Relaxed structures from a DFT study of Se on C's site at the coherent twin boundary on (111) in C (Fd-3m)

They can include metastable forms and reference structures, such as a clean host or a free molecule. Learned potentials proposed many of the starting structures, and made any amorphous part.

A guest at one site (C431Se), relaxed in r2SCAN:
432
Lattice="7.5515 -4.3599 0 0 8.7197 0 0 0 37.0507" pbc="T T T"
C 3.797 -2.192 1.513
C 6.278 -2.093 1.507
C 2.6 -0.031 1.507
C 5.035 0 1.515
C 6.226 2.124 1.507
C 3.755 2.168 1.513
C 1.274 2.266 1.507
C 4.952 4.329 1.507
C 0 4.384 1.513
C 2.518 4.36 1.515
C 1.327 6.483 1.507
Se 0.001 0 1.778
C 5.037 -2.908 2.031
C 3.828 -0.737 2.029
C 6.276 -0.676 2.029
C 5 1.413 2.029
C 2.516 1.452 2.031
C 3.724 3.623 2.029
C 1.276 3.683 2.029
C 0.001 5.815 2.031
C 2.553 5.773 2.029
C 1.553 -0.897 2.059
C 0 1.793 2.059
C 6 3.464 2.059
C 5.032 -2.905 3.572
C 1.322 -0.763 3.59
C 3.794 -0.735 3.583
C 6.291 -0.707 3.583
C 5.019 1.442 3.583
C 0 1.526 3.59
C 2.52 1.454 3.572
C 3.758 3.625 3.583
C 6.231 3.597 3.59
C 1.261 3.653 3.583
C 0.001 5.81 3.572
C 2.534 5.801 3.583
C 6.286 -3.629 4.068
C 2.557 -1.476 4.122
C 5.043 -1.451 4.094
C 1.266 0.731 4.068
C 3.774 0.719 4.094
C 6.288 0.732 4.094
C 2.51 2.909 4.094
C 4.996 2.884 4.122
C 0 2.952 4.122
C 1.265 5.092 4.094
C 3.778 5.078 4.094
C 0.001 7.258 4.068
C 6.294 -3.634 5.622
C 2.533 -1.462 5.647
C 5.039 -1.454 5.637
C 1.259 0.726 5.622
C 3.773 0.723 5.637
C 6.292 0.731 5.637
C 0 2.924 5.647
C 2.513 2.906 5.637
C 5.019 2.898 5.647
C 1.261 5.09 5.637
C 3.779 5.083 5.637
C 0.001 7.267 5.622
C 6.295 -2.178 6.147
C 0.001 0 6.135
C 2.518 -0.003 6.147
C 5.035 0 6.149
C 1.257 2.182 6.147
C 6.291 2.18 6.147
C 2.518 4.36 6.149
C 5.034 4.357 6.147
C 1.262 6.54 6.147
C 3.784 -2.184 6.158
C 3.769 2.175 6.158
C 0 4.368 6.158
C 3.78 -2.183 7.692
C 6.294 -2.181 7.687
C 0.001 0 7.681
C 2.517 0 7.687
C 5.035 0 7.688
C 1.258 2.179 7.687
C 3.772 2.177 7.692
C 6.294 2.181 7.687
C 0 4.365 7.692
C 2.518 4.36 7.688
C 5.036 4.36 7.687
C 1.259 6.541 7.687
C 5.037 -2.908 8.207
C 1.259 -0.727 8.202
C 3.777 -0.727 8.205
C 6.294 -0.726 8.205
C 0.001 1.452 8.202
C 2.516 1.452 8.207
C 5.034 1.453 8.205
C 1.259 3.634 8.205
C 3.776 3.632 8.205
C 6.294 3.633 8.202
C 0.001 5.815 8.207
C 2.518 5.813 8.205
C 5.036 -2.907 9.77
C 1.259 -0.727 9.768
C 3.776 -0.727 9.769
C 6.293 -0.727 9.769
C 0.001 1.453 9.768
C 2.517 1.453 9.77
C 5.035 1.453 9.769
C 1.259 3.633 9.769
C 3.776 3.633 9.769
C 6.294 3.633 9.768
C 0.001 5.814 9.77
C 2.518 5.813 9.769
C 3.776 -2.18 10.286
C 6.294 -2.18 10.286
C 0.001 0 10.285
C 2.517 0 10.286
C 5.035 0 10.286
C 1.259 2.179 10.286
C 3.776 2.18 10.286
C 6.293 2.18 10.286
C 0.001 4.36 10.286
C 2.518 4.36 10.286
C 5.035 4.359 10.286
C 1.259 6.54 10.286
C 3.776 -2.18 11.825
C 6.294 -2.18 11.825
C 0.001 0 11.824
C 2.517 0 11.825
C 5.035 0 11.825
C 1.259 2.18 11.825
C 3.776 2.18 11.825
C 6.293 2.18 11.825
C 0.001 4.36 11.825
C 2.518 4.36 11.825
C 5.035 4.359 11.825
C 1.259 6.54 11.825
C 6.294 -3.633 12.338
C 2.518 -1.453 12.338
C 5.035 -1.454 12.338
C 1.259 0.726 12.338
C 3.776 0.726 12.338
C 6.293 0.727 12.338
C 0.001 2.906 12.338
C 2.518 2.906 12.338
C 5.035 2.906 12.338
C 1.259 5.086 12.338
C 3.776 5.086 12.338
C 0.001 7.266 12.338
C 6.293 -3.633 13.878
C 2.518 -1.453 13.878
C 5.035 -1.453 13.878
C 1.259 0.726 13.878
C 3.776 0.726 13.878
C 6.293 0.727 13.878
C 0.001 2.906 13.878
C 2.518 2.906 13.878
C 5.035 2.906 13.878
C 1.259 5.086 13.878
C 3.776 5.086 13.878
C 0.001 7.266 13.878
C 5.035 -2.907 14.391
C 1.259 -0.727 14.391
C 3.776 -0.727 14.391
C 6.293 -0.727 14.391
C 0.001 1.453 14.391
C 2.518 1.453 14.391
C 5.035 1.453 14.391
C 1.259 3.633 14.391
C 3.776 3.633 14.391
C 6.293 3.633 14.391
C 0.001 5.813 14.391
C 2.518 5.813 14.391
C 5.035 -2.907 15.932
C 1.259 -0.727 15.932
C 3.776 -0.727 15.932
C 6.293 -0.727 15.932
C 0.001 1.453 15.932
C 2.518 1.453 15.932
C 5.035 1.453 15.932
C 1.259 3.633 15.932
C 3.776 3.633 15.932
C 6.293 3.633 15.932
C 0.001 5.813 15.932
C 2.518 5.813 15.932
C 3.776 -2.18 16.445
C 6.293 -2.18 16.445
C 0.001 0 16.445
C 2.518 0 16.445
C 5.035 0 16.445
C 1.259 2.18 16.445
C 3.776 2.18 16.445
C 6.293 2.18 16.445
C 0.001 4.36 16.445
C 2.518 4.36 16.445
C 5.035 4.36 16.445
C 1.259 6.54 16.445
C 3.776 -2.18 17.985
C 6.293 -2.18 17.985
C 0.001 0 17.985
C 2.518 0 17.985
C 5.035 0 17.985
C 1.259 2.18 17.985
C 3.776 2.18 17.985
C 6.293 2.18 17.985
C 0.001 4.36 17.985
C 2.518 4.36 17.985
C 5.035 4.36 17.985
C 1.259 6.54 17.985
C 6.293 -3.633 18.498
C 2.518 -1.453 18.498
C 5.035 -1.453 18.498
C 1.259 0.726 18.498
C 3.776 0.726 18.498
C 6.293 0.726 18.498
C 0.001 2.906 18.498
C 2.518 2.906 18.498
C 5.035 2.906 18.498
C 1.259 5.086 18.498
C 3.776 5.086 18.498
C 0.001 7.266 18.498
C 6.293 -3.633 20.038
C 2.518 -1.453 20.038
C 5.035 -1.453 20.038
C 1.259 0.726 20.038
C 3.776 0.726 20.038
C 6.293 0.726 20.038
C 0.001 2.906 20.038
C 2.518 2.906 20.038
C 5.035 2.906 20.038
C 1.259 5.086 20.038
C 3.776 5.086 20.038
C 0.001 7.266 20.038
C 5.035 -2.907 20.552
C 1.259 -0.727 20.552
C 3.776 -0.727 20.552
C 6.293 -0.727 20.552
C 0.001 1.453 20.552
C 2.518 1.453 20.552
C 5.035 1.453 20.552
C 1.259 3.633 20.552
C 3.776 3.633 20.552
C 6.293 3.633 20.552
C 0.001 5.813 20.552
C 2.518 5.813 20.552
C 5.035 -2.907 22.092
C 1.259 -0.727 22.092
C 3.776 -0.727 22.092
C 6.293 -0.727 22.092
C 0.001 1.453 22.092
C 2.518 1.453 22.092
C 5.035 1.453 22.092
C 1.259 3.633 22.092
C 3.776 3.633 22.092
C 6.293 3.633 22.092
C 0.001 5.813 22.092
C 2.518 5.813 22.092
C 3.776 -2.18 22.605
C 6.293 -2.18 22.605
C 0.001 0 22.605
C 2.518 0 22.605
C 5.035 0 22.605
C 1.259 2.18 22.605
C 3.776 2.18 22.605
C 6.293 2.18 22.605
C 0.001 4.36 22.605
C 2.518 4.36 22.605
C 5.035 4.36 22.605
C 1.259 6.54 22.605
C 3.776 -2.18 24.145
C 6.293 -2.18 24.145
C 0.001 0 24.145
C 2.518 0 24.145
C 5.035 0 24.145
C 1.259 2.18 24.145
C 3.776 2.18 24.145
C 6.293 2.18 24.145
C 0.001 4.36 24.145
C 2.518 4.36 24.145
C 5.035 4.36 24.145
C 1.259 6.54 24.145
C 6.293 -3.633 24.659
C 2.518 -1.453 24.659
C 5.035 -1.453 24.659
C 1.259 0.726 24.659
C 3.776 0.726 24.659
C 6.293 0.726 24.659
C 0.001 2.906 24.659
C 2.518 2.906 24.659
C 5.035 2.906 24.659
C 1.259 5.086 24.659
C 3.776 5.086 24.659
C 0.001 7.266 24.659
C 6.293 -3.633 26.197
C 2.518 -1.453 26.197
C 5.035 -1.453 26.197
C 1.259 0.726 26.197
C 3.776 0.726 26.197
C 6.293 0.726 26.197
C 0.001 2.906 26.197
C 2.518 2.906 26.197
C 5.035 2.906 26.197
C 1.259 5.086 26.197
C 3.776 5.086 26.197
C 0.001 7.266 26.197
C 5.035 -2.907 26.714
C 1.259 -0.727 26.714
C 3.776 -0.727 26.714
C 6.293 -0.727 26.714
C 0.001 1.453 26.714
C 2.518 1.453 26.714
C 5.035 1.453 26.714
C 1.259 3.633 26.714
C 3.776 3.633 26.714
C 6.293 3.633 26.714
C 0.001 5.813 26.714
C 2.518 5.813 26.714
C 5.035 -2.907 28.279
C 1.259 -0.727 28.279
C 3.776 -0.727 28.278
C 6.293 -0.727 28.278
C 0.001 1.453 28.279
C 2.518 1.453 28.279
C 5.035 1.453 28.278
C 1.259 3.633 28.278
C 3.776 3.633 28.278
C 6.293 3.633 28.279
C 0.001 5.813 28.279
C 2.518 5.813 28.278
C 6.294 -3.633 28.796
C 2.518 -1.453 28.795
C 5.035 -1.453 28.795
C 1.259 0.726 28.796
C 3.776 0.726 28.795
C 6.293 0.727 28.795
C 0.001 2.906 28.795
C 2.518 2.906 28.795
C 5.035 2.906 28.795
C 1.259 5.086 28.795
C 3.776 5.086 28.795
C 0.001 7.266 28.796
C 6.294 -3.633 30.335
C 2.518 -1.453 30.334
C 5.035 -1.453 30.334
C 1.259 0.726 30.335
C 3.776 0.726 30.334
C 6.293 0.726 30.334
C 0.001 2.906 30.334
C 2.518 2.906 30.334
C 5.035 2.906 30.334
C 1.259 5.086 30.334
C 3.776 5.086 30.334
C 0.001 7.266 30.335
C 3.776 -2.18 30.847
C 6.294 -2.18 30.848
C 0.001 0 30.849
C 2.518 0 30.848
C 5.035 0 30.847
C 1.259 2.18 30.848
C 3.777 2.18 30.847
C 6.293 2.18 30.848
C 0.001 4.359 30.847
C 2.518 4.36 30.847
C 5.035 4.36 30.848
C 1.259 6.54 30.848
C 3.776 -2.18 32.386
C 6.293 -2.18 32.388
C 0.001 0 32.39
C 2.518 0 32.388
C 5.035 0 32.387
C 1.259 2.18 32.388
C 3.777 2.18 32.386
C 6.293 2.179 32.388
C 0.001 4.359 32.386
C 2.518 4.36 32.387
C 5.035 4.36 32.388
C 1.259 6.539 32.388
C 5.033 -2.906 32.9
C 1.26 -0.727 32.903
C 3.776 -0.727 32.901
C 6.293 -0.727 32.901
C 0.001 1.454 32.903
C 2.519 1.454 32.899
C 5.035 1.453 32.901
C 1.259 3.633 32.901
C 3.776 3.633 32.901
C 6.293 3.633 32.903
C 0.001 5.811 32.9
C 2.518 5.813 32.901
C 5.031 -2.905 34.438
C 1.261 -0.728 34.445
C 3.777 -0.727 34.441
C 6.293 -0.726 34.441
C 0.001 1.456 34.445
C 2.521 1.455 34.438
C 5.035 1.452 34.441
C 1.26 3.634 34.441
C 3.776 3.633 34.441
C 6.291 3.632 34.445
C 0.001 5.809 34.438
C 2.518 5.812 34.441
C 6.285 -3.628 34.953
C 2.521 -1.455 34.956
C 5.034 -1.452 34.954
C 1.268 0.732 34.953
C 3.778 0.726 34.954
C 6.293 0.725 34.954
C 0.001 2.91 34.956
C 2.518 2.908 34.954
C 5.032 2.905 34.956
C 1.26 5.085 34.954
C 3.775 5.086 34.954
C 0.001 7.256 34.953
C 6.282 -3.627 36.494
C 2.526 -1.459 36.498
C 5.036 -1.451 36.496
C 1.27 0.733 36.494
C 3.778 0.725 36.496
C 6.291 0.726 36.496
C 0 2.917 36.498
C 2.517 2.909 36.496
C 5.026 2.901 36.498
C 1.262 5.086 36.496
C 3.775 5.084 36.496
C 0.001 7.253 36.494
C 0.001 0 36.918
C 3.786 -2.186 37.015
C 6.295 -2.161 37.014
C 2.533 -0.011 37.014
C 5.035 0 37.015
C 1.258 2.198 37.014
C 3.767 2.174 37.015
C 6.277 2.172 37.014
C 5.019 4.349 37.014
C 0.001 4.371 37.015
C 2.518 4.36 37.015
C 1.276 6.531 37.014

A guest at one site (C431Se), relaxed in r2SCAN:
432
Lattice="7.5515 -4.3599 0 0 8.7197 0 0 0 37.0507" pbc="T T T"
Se 0.156 -0.09 1.388
C 3.801 -2.194 1.525
C 6.297 -2.163 1.506
C 5.055 -0.012 1.522
C 6.284 2.142 1.514
C 1.287 2.206 1.514
C 3.782 2.165 1.518
C 2.538 4.349 1.522
C 5.022 4.349 1.506
C 0.016 4.362 1.518
C 2.592 -0.041 1.585
C 1.331 6.496 1.585
C 5.059 -2.921 2.035
C 6.312 -0.72 2.031
C 5.041 1.42 2.033
C 1.291 3.645 2.033
C 3.78 3.614 2.031
C 3.838 -0.749 2.058
C 2.54 1.435 2.056
C 0.027 1.587 2.076
C 6.191 3.543 2.076
C 0.027 5.803 2.056
C 2.568 5.771 2.058
C 1.548 -0.893 2.295
C 5.071 -2.928 3.589
C 3.833 -0.756 3.62
C 6.329 -0.744 3.591
C 0.04 1.448 3.606
C 2.555 1.434 3.602
C 5.066 1.428 3.591
C 1.296 3.618 3.591
C 3.809 3.611 3.591
C 6.318 3.602 3.606
C 0.036 5.79 3.602
C 2.572 5.779 3.62
C 1.367 -0.789 3.709
C 6.329 -3.654 4.1
C 5.082 -1.477 4.117
C 1.313 0.703 4.133
C 3.817 0.702 4.117
C 6.328 0.705 4.109
C 0.041 2.896 4.119
C 2.554 2.887 4.109
C 5.064 2.877 4.119
C 1.301 5.063 4.117
C 3.82 5.057 4.117
C 0.048 7.232 4.133
C 2.6 -1.501 4.198
C 6.334 -3.657 5.65
C 2.586 -1.493 5.701
C 5.082 -1.48 5.662
C 1.302 0.708 5.666
C 3.817 0.703 5.659
C 6.33 0.704 5.654
C 0.041 2.889 5.658
C 2.556 2.886 5.654
C 5.07 2.88 5.658
C 1.299 5.063 5.659
C 3.822 5.059 5.662
C 0.038 7.238 5.666
C 3.831 -2.212 6.195
C 6.336 -2.203 6.17
C 0.04 -0.023 6.169
C 2.564 -0.025 6.182
C 5.075 -0.024 6.171
C 1.299 2.161 6.173
C 3.813 2.157 6.171
C 6.33 2.155 6.173
C 0.039 4.339 6.171
C 2.558 4.336 6.171
C 5.076 4.334 6.17
C 1.304 6.512 6.182
C 3.822 -2.207 7.721
C 6.332 -2.202 7.709
C 0.036 -0.021 7.708
C 2.556 -0.02 7.714
C 5.072 -0.021 7.709
C 1.295 2.161 7.71
C 3.811 2.159 7.709
C 6.328 2.158 7.71
C 0.036 4.34 7.709
C 2.554 4.338 7.709
C 5.073 4.337 7.709
C 1.295 6.516 7.714
C 5.075 -2.93 8.232
C 1.294 -0.747 8.225
C 3.814 -0.748 8.229
C 6.329 -0.747 8.225
C 0.036 1.433 8.225
C 2.553 1.434 8.227
C 5.069 1.433 8.225
C 1.294 3.614 8.225
C 3.812 3.612 8.225
C 6.329 3.612 8.225
C 0.034 5.792 8.227
C 2.555 5.791 8.229
C 5.068 -2.926 9.79
C 1.289 -0.744 9.787
C 3.807 -0.744 9.789
C 6.323 -0.744 9.787
C 0.031 1.436 9.787
C 2.548 1.437 9.788
C 5.064 1.436 9.787
C 1.289 3.616 9.787
C 3.807 3.616 9.787
C 6.324 3.615 9.787
C 0.03 5.795 9.788
C 2.548 5.795 9.789
C 3.806 -2.197 10.305
C 6.323 -2.197 10.304
C 0.029 -0.017 10.303
C 2.546 -0.016 10.303
C 5.064 -0.017 10.304
C 1.288 2.164 10.303
C 3.805 2.164 10.303
C 6.322 2.163 10.303
C 0.029 4.343 10.303
C 2.546 4.343 10.304
C 5.064 4.342 10.304
C 1.288 6.523 10.303
C 3.8 -2.194 11.84
C 6.318 -2.194 11.84
C 0.024 -0.014 11.839
C 2.541 -0.014 11.839
C 5.059 -0.014 11.839
C 1.283 2.166 11.839
C 3.8 2.166 11.839
C 6.317 2.166 11.839
C 0.024 4.346 11.839
C 2.541 4.346 11.839
C 5.059 4.345 11.84
C 1.283 6.526 11.839
C 6.316 -3.646 12.352
C 2.54 -1.466 12.352
C 5.057 -1.466 12.352
C 1.281 0.714 12.351
C 3.799 0.714 12.352
C 6.316 0.714 12.352
C 0.023 2.894 12.352
C 2.54 2.894 12.352
C 5.057 2.893 12.352
C 1.281 5.073 12.352
C 3.799 5.073 12.352
C 0.023 7.253 12.351
C 6.311 -3.643 13.889
C 2.535 -1.463 13.889
C 5.052 -1.463 13.889
C 1.276 0.716 13.889
C 3.794 0.716 13.889
C 6.311 0.716 13.889
C 0.018 2.896 13.889
C 2.535 2.896 13.889
C 5.052 2.896 13.889
C 1.276 5.076 13.889
C 3.794 5.076 13.889
C 0.018 7.256 13.889
C 5.051 -2.916 14.401
C 1.275 -0.736 14.401
C 3.792 -0.736 14.401
C 6.309 -0.736 14.401
C 0.016 1.444 14.401
C 2.534 1.444 14.401
C 5.051 1.444 14.401
C 1.275 3.624 14.401
C 3.792 3.624 14.401
C 6.309 3.624 14.401
C 0.016 5.804 14.401
C 2.534 5.804 14.401
C 5.046 -2.913 15.938
C 1.27 -0.733 15.938
C 3.787 -0.733 15.938
C 6.304 -0.733 15.938
C 0.012 1.447 15.938
C 2.529 1.447 15.938
C 5.046 1.447 15.938
C 1.27 3.627 15.938
C 3.787 3.627 15.938
C 6.304 3.627 15.938
C 0.012 5.807 15.938
C 2.529 5.807 15.938
C 3.786 -2.186 16.45
C 2.527 -0.006 16.45
C 1.269 6.534 16.45
C 6.303 -2.186 16.45
C 0.01 -0.006 16.45
C 5.044 -0.006 16.45
C 1.269 2.174 16.45
C 3.786 2.174 16.45
C 6.303 2.174 16.45
C 0.01 4.354 16.45
C 2.527 4.354 16.45
C 5.044 4.354 16.45
C 3.781 -2.183 17.987
C 6.298 -2.183 17.987
C 0.005 -0.003 17.987
C 2.522 -0.003 17.987
C 5.039 -0.003 17.987
C 1.264 2.177 17.987
C 3.781 2.177 17.987
C 6.298 2.177 17.987
C 0.005 4.357 17.987
C 2.522 4.357 17.987
C 5.039 4.357 17.987
C 1.264 6.537 17.987
C 6.296 -3.635 18.499
C 2.521 -1.455 18.499
C 5.038 -1.455 18.499
C 1.262 0.725 18.499
C 3.779 0.725 18.499
C 6.296 0.725 18.499
C 0.004 2.905 18.499
C 2.521 2.905 18.499
C 5.038 2.905 18.499
C 1.262 5.085 18.499
C 3.779 5.085 18.499
C 0.004 7.264 18.499
C 6.292 -3.632 20.036
C 2.516 -1.452 20.036
C 5.033 -1.452 20.036
C 7.55 -1.452 20.036
C 1.257 0.728 20.036
C 3.774 0.728 20.036
C 6.292 0.728 20.036
C 2.516 2.907 20.036
C 5.033 2.907 20.036
C 7.55 2.907 20.036
C 1.257 5.087 20.036
C 3.774 5.087 20.036
C 5.032 -2.905 20.548
C 7.549 -2.905 20.548
C 1.256 -0.725 20.548
C 3.773 -0.725 20.548
C 6.29 -0.725 20.548
C 2.514 1.455 20.548
C 5.032 1.455 20.548
C 7.549 1.455 20.548
C 1.256 3.635 20.548
C 3.773 3.635 20.548
C 6.29 3.635 20.548
C 2.514 5.815 20.548
C 5.027 -2.902 22.086
C 7.544 -2.902 22.086
C 1.251 -0.722 22.086
C 3.768 -0.722 22.086
C 6.285 -0.722 22.086
C 2.509 1.458 22.086
C 5.027 1.458 22.086
C 7.544 1.458 22.086
C 1.251 3.638 22.086
C 3.768 3.638 22.086
C 6.285 3.638 22.086
C 2.509 5.818 22.086
C 7.542 -4.354 22.598
C 3.767 -2.174 22.598
C 6.284 -2.175 22.598
C 2.508 0.005 22.598
C 5.025 0.005 22.598
C 7.542 0.005 22.598
C 1.249 2.185 22.598
C 3.767 2.185 22.598
C 6.284 2.185 22.598
C 2.508 4.365 22.598
C 5.025 4.365 22.598
C 1.249 6.545 22.598
C 7.537 -4.352 24.135
C 3.762 -2.172 24.135
C 6.279 -2.172 24.135
C 2.503 0.008 24.135
C 5.02 0.008 24.135
C 7.537 0.008 24.135
C 1.244 2.188 24.135
C 3.762 2.188 24.135
C 6.279 2.188 24.135
C 2.503 4.368 24.135
C 5.02 4.368 24.135
C 1.244 6.548 24.135
C 6.277 -3.624 24.647
C 2.501 -1.444 24.647
C 5.019 -1.444 24.647
C 7.536 -1.444 24.647
C 1.243 0.736 24.647
C 3.76 0.736 24.647
C 6.277 0.736 24.647
C 2.502 2.916 24.647
C 5.019 2.916 24.647
C 7.536 2.916 24.647
C 1.243 5.096 24.647
C 3.76 5.096 24.647
C 6.272 -3.621 26.183
C 2.496 -1.441 26.183
C 5.014 -1.441 26.183
C 7.531 -1.441 26.183
C 1.238 0.739 26.183
C 3.755 0.739 26.183
C 6.272 0.739 26.183
C 2.497 2.919 26.183
C 5.014 2.918 26.183
C 7.531 2.918 26.183
C 1.238 5.098 26.183
C 3.755 5.099 26.183
C 5.012 -2.894 26.699
C 7.53 -2.894 26.699
C 1.236 -0.714 26.698
C 3.753 -0.714 26.698
C 6.271 -0.714 26.698
C 2.495 1.466 26.699
C 5.012 1.466 26.699
C 7.529 1.466 26.699
C 1.237 3.646 26.699
C 3.754 3.646 26.698
C 6.271 3.646 26.699
C 2.495 5.826 26.698
C 5.006 -2.89 28.26
C 7.524 -2.89 28.26
C 1.23 -0.71 28.26
C 3.748 -0.71 28.259
C 6.265 -0.711 28.26
C 2.49 1.47 28.26
C 5.007 1.469 28.26
C 7.524 1.469 28.26
C 1.231 3.649 28.26
C 3.748 3.649 28.26
C 6.265 3.649 28.26
C 2.489 5.829 28.259
C 6.264 -3.616 28.776
C 2.487 -1.436 28.774
C 5.004 -1.436 28.775
C 7.523 -1.436 28.775
C 1.23 0.744 28.776
C 3.747 0.744 28.776
C 6.264 0.743 28.776
C 2.489 2.924 28.776
C 5.006 2.923 28.775
C 7.522 2.923 28.776
C 1.23 5.103 28.776
C 3.746 5.104 28.775
C 6.258 -3.613 30.311
C 2.482 -1.433 30.309
C 4.998 -1.432 30.31
C 7.518 -1.434 30.31
C 1.226 0.747 30.313
C 3.743 0.747 30.313
C 6.259 0.745 30.313
C 2.485 2.927 30.313
C 5.001 2.926 30.31
C 7.518 2.925 30.313
C 1.225 5.105 30.313
C 3.74 5.107 30.31
C 7.516 -4.34 30.824
C 3.735 -2.156 30.82
C 6.256 -2.157 30.821
C 2.483 0.021 30.824
C 4.999 0.02 30.826
C 7.517 0.018 30.824
C 1.225 2.202 30.824
C 3.743 2.201 30.824
C 6.257 2.198 30.824
C 2.482 4.381 30.826
C 4.996 4.381 30.821
C 1.224 6.559 30.824
C 7.511 -4.337 32.36
C 3.729 -2.153 32.354
C 6.249 -2.153 32.354
C 2.48 0.024 32.362
C 4.995 0.022 32.367
C 7.513 0.019 32.362
C 1.222 2.206 32.361
C 3.74 2.203 32.362
C 6.253 2.199 32.361
C 2.478 4.383 32.367
C 4.989 4.385 32.354
C 1.22 6.56 32.362
C 4.978 -2.874 32.855
C 7.509 -2.876 32.864
C 1.222 -0.705 32.872
C 3.734 -0.702 32.88
C 6.253 -0.704 32.878
C 2.485 1.48 32.871
C 4.995 1.474 32.881
C 7.512 1.468 32.871
C 1.221 3.658 32.881
C 3.736 3.657 32.878
C 6.246 3.655 32.864
C 2.475 5.837 32.88
C 4.967 -2.868 34.378
C 7.501 -2.87 34.389
C 1.221 -0.705 34.407
C 3.732 -0.701 34.428
C 6.252 -0.703 34.422
C 2.485 1.483 34.406
C 4.993 1.473 34.428
C 7.51 1.467 34.406
C 1.221 3.66 34.428
C 3.734 3.657 34.422
C 6.236 3.659 34.389
C 2.473 5.838 34.428
C 6.2 -3.579 34.858
C 2.476 -1.429 34.947
C 4.989 -1.426 34.932
C 7.512 -1.426 34.931
C 3.732 0.747 34.946
C 6.255 0.746 34.939
C 1.229 0.764 34.89
C 2.481 2.93 34.939
C 4.991 2.927 34.931
C 7.505 2.914 34.89
C 1.219 5.114 34.946
C 3.73 5.112 34.932
C 6.196 -3.577 36.365
C 1.206 0.763 36.4
C 7.494 2.934 36.4
C 2.483 -1.433 36.507
C 5.001 -1.429 36.487
C 7.521 -1.428 36.483
C 3.731 0.74 36.506
C 6.263 0.744 36.49
C 2.487 2.924 36.49
C 4.997 2.92 36.483
C 1.225 5.119 36.506
C 3.738 5.104 36.487
C 7.412 -4.279 36.626
C 3.754 -2.167 37.017
C 6.261 -2.153 36.981
C 2.459 -0.002 37.035
C 5.006 0.012 37.014
C 7.531 0.022 37.013
C 1.227 2.198 36.992
C 3.746 2.187 37.013
C 6.261 2.199 36.992
C 2.492 4.378 37.014
C 4.995 4.374 36.981
C 1.232 6.591 37.035
